Relaxed surfaces of SnSrS2 (R-3m)

Miller indices refer to the conventional cell with roughly a = 4.2 Å, c = 20.5 Å. A slab's termination, or an adsorbate's site, needn't be the most stable one. Unless it was free, the lattice is the bulk crystal's, which may come from another functional.

A (0001) slab (8 S, 4 Sn and 4 Sr atoms), relaxed in r2SCAN:
16
Lattice="4.2133 0 0 0 7.2976 0 0 0 29.1861" pbc="T T F"
Sn 0 0.336 8.048
S 2.107 6.391 9.278
S 0 2.28 9.576
Sr 0 4.868 10.903
Sr 2.107 1.265 11.324
S 2.107 3.868 12.749
S 0 7.073 12.869
Sn 2.107 5.959 14.326
Sn 0 2.555 14.86
S 2.107 1.441 16.317
S 0 4.646 16.437
Sr 0 7.249 17.862
Sr 2.107 3.646 18.283
S 2.107 6.234 19.61
S 0 2.123 19.908
Sn 2.107 0.88 21.138

A (0001) slab (4 S, 2 Sn and 2 Sr atoms), relaxed in r2SCAN with the first 4 atoms held:
8
Lattice="4.2133 0 0 -2.1066 3.6488 0 0 0 27.441" pbc="T T F"
Sn 2.107 1.216 11.147
S 0 0 12.848
Sr 0 2.433 14.593
S 2.107 1.216 16.338
Sr 0 0 7.664
S 0 2.433 9.315
Sn 0 0 18.134
S 0 2.433 19.26

A (10-14) slab (10 S, 5 Sn and 5 Sr atoms), relaxed in r2SCAN:
20
Lattice="4.2133 0 0 0 8.437 0 0 0 27.3495" pbc="T T F"
Sr 2.107 2.062 7.701
S 0 4.19 7.663
Sn 2.107 6.153 7.759
S 0 0.027 7.864
S 2.107 6.211 10.37
Sn 0 0.016 10.471
S 2.107 1.988 10.623
Sr 0 4.129 10.608
S 0 4.208 13.512
Sn 2.107 2.104 13.675
Sr 2.107 6.323 13.675
S 0 0 13.837
Sr 0 0.079 16.741
S 2.107 2.22 16.727
Sn 0 4.192 16.878
S 2.107 6.434 16.98
S 0 4.181 19.485
Sr 2.107 2.147 19.649
Sn 2.107 6.493 19.591
S 0 0.018 19.686
